Relaxed structures: P4/nmm Ta2Se(001) on Fm-3m TiN(100)

4 cells of Ta2Se(001) on 5 of TiN(100), with [010] along [01-3]; the film is strained by −0.6% and −0.6% in the plane and +0.7% along its normal. The learned potential PET-MAD placed the film on the substrate, for up to three pairs of terminations. DFT then relaxed up to 6 Å on each side of the interface, with the rest of the substrate held and the rest of the film rigid, and the same atoms of each slab alone.

The interface (30 N, 16 Se, 32 Ta and 30 Ti atoms), relaxed in r2SCAN+rVV10:
108
Lattice="2.9929 5.9858 0 -5.9858 2.9929 0 0 0 44.8" pbc="T T F"
N -5.984 2.993 7.022
N -2.991 2.993 7.022
N 0.001 2.993 7.022
N -2.991 5.985 7.022
N 0.001 5.985 7.022
Ti -1.496 1.494 7.204
Ti -4.489 4.487 7.204
Ti -1.496 4.487 7.204
Ti 1.497 4.487 7.204
Ti -1.496 7.48 7.204
N -1.497 1.495 9.185
Ti -2.995 2.991 9.205
Ti -0.002 2.991 9.205
N -4.49 4.488 9.185
N -1.497 4.488 9.185
N 1.496 4.488 9.185
Ti -2.995 5.984 9.205
Ti -0.002 5.984 9.205
Ti 2.991 5.984 9.205
N -1.497 7.481 9.185
Ti -1.499 1.496 11.285
N -2.993 2.992 11.315
N 0 2.992 11.315
Ti -4.492 4.489 11.285
Ti -1.499 4.489 11.285
Ti 1.494 4.489 11.285
N -2.993 5.984 11.315
N 0 5.985 11.315
N 2.992 5.984 11.315
Ti -1.499 7.482 11.285
N -1.497 1.496 13.388
Ti -2.998 2.991 13.438
Ti -0.002 2.992 13.435
N -4.492 4.49 13.388
N -1.498 4.488 13.387
N 1.494 4.489 13.387
Ti -2.992 5.987 13.438
Ti -0.003 5.988 13.438
N -1.498 7.482 13.39
Ti -2.993 8.976 13.438
N 0.001 0.001 15.548
Ti -1.502 1.49 15.502
N -2.994 2.989 15.548
N -0.002 2.992 15.542
Ti -4.485 4.486 15.502
Ti -1.505 4.491 15.502
Ti 1.497 4.496 15.502
N -2.997 5.989 15.548
N -0.006 5.984 15.548
Ti -1.499 7.482 15.509
Ti 0.004 0.015 17.548
Ti -2.98 2.985 17.549
Ti -0.003 2.993 17.526
Ti -3.01 5.992 17.547
Ti -0.01 5.971 17.547
N -1.488 1.487 17.621
N -4.482 4.5 17.621
N -1.508 4.478 17.62
N 1.482 4.498 17.62
N -1.499 7.482 17.659
Se -2.286 2.286 20.502
Se -5.297 3.746 20.504
Se -0.752 5.261 20.505
Se -3.764 6.72 20.506
Ta -0.032 3.007 21.701
Ta -3.025 4.503 21.761
Ta 1.465 6 21.761
Ta -1.528 7.496 21.812
Ta -2.274 2.261 23.383
Ta -5.272 3.757 23.383
Ta -0.777 5.249 23.383
Ta -3.775 6.744 23.383
Ta -0.032 3.006 24.916
Ta -3.025 4.503 24.916
Ta 1.465 5.999 24.916
Ta -1.528 7.496 24.916
Ta -2.276 2.258 26.553
Ta -5.269 3.755 26.553
Ta -0.78 5.251 26.553
Ta -3.773 6.748 26.553
Se -0.031 3.005 27.778
Se -3.024 4.502 27.778
Se 1.466 5.998 27.778
Se -1.527 7.495 27.778
Se -2.277 2.258 30.573
Se -5.27 3.754 30.573
Se -0.78 5.251 30.573
Se -3.773 6.747 30.573
Ta -0.031 3.007 31.797
Ta -3.024 4.503 31.797
Ta 1.465 6 31.797
Ta -1.528 7.496 31.797
Ta -2.276 2.258 33.434
Ta -5.269 3.755 33.434
Ta -0.78 5.251 33.434
Ta -3.773 6.748 33.434
Ta -0.031 3.007 34.959
Ta -3.024 4.503 34.959
Ta 1.466 6 34.959
Ta -1.527 7.496 34.959
Ta -2.279 2.257 36.57
Ta -5.272 3.753 36.57
Ta -0.783 5.249 36.57
Ta -3.776 6.746 36.57
Se -0.033 3.008 37.789
Se -3.026 4.505 37.789
Se 1.463 6.001 37.789
Se -1.53 7.498 37.789

The strained slab of P4/nmm Ta2Se(001) alone (16 Se and 32 Ta atoms), relaxed in r2SCAN+rVV10:
48
Lattice="2.9929 5.9858 0 -5.9858 2.9929 0 0 0 30.24" pbc="T T F"
Se -2.281 2.26 6.463
Se -5.273 3.757 6.463
Se -0.784 5.253 6.464
Se -3.777 6.75 6.463
Ta -0.036 3.009 7.705
Ta -3.029 4.505 7.705
Ta 1.461 6.002 7.705
Ta -1.533 7.498 7.705
Ta -2.28 2.26 9.329
Ta -5.273 3.756 9.329
Ta -0.784 5.253 9.329
Ta -3.776 6.749 9.329
Ta -0.035 3.008 10.863
Ta -3.028 4.504 10.863
Ta 1.462 6 10.863
Ta -1.531 7.497 10.863
Ta -2.279 2.26 12.5
Ta -5.272 3.756 12.5
Ta -0.783 5.252 12.5
Ta -3.776 6.749 12.5
Se -0.034 3.007 13.724
Se -3.027 4.503 13.724
Se 1.463 6 13.724
Se -1.53 7.496 13.724
Se -2.28 2.259 16.519
Se -5.273 3.756 16.519
Se -0.784 5.252 16.519
Se -3.776 6.748 16.519
Ta -0.035 3.008 17.743
Ta -3.028 4.504 17.743
Ta 1.462 6.001 17.743
Ta -1.531 7.497 17.743
Ta -2.279 2.26 19.381
Ta -5.272 3.756 19.381
Ta -0.783 5.252 19.381
Ta -3.776 6.749 19.381
Ta -0.034 3.008 20.906
Ta -3.027 4.504 20.906
Ta 1.462 6.001 20.906
Ta -1.531 7.497 20.906
Ta -2.282 2.258 22.517
Ta -5.275 3.754 22.517
Ta -0.786 5.251 22.517
Ta -3.779 6.747 22.517
Se -0.036 3.01 23.736
Se -3.029 4.506 23.736
Se 1.46 6.002 23.736
Se -1.533 7.499 23.736
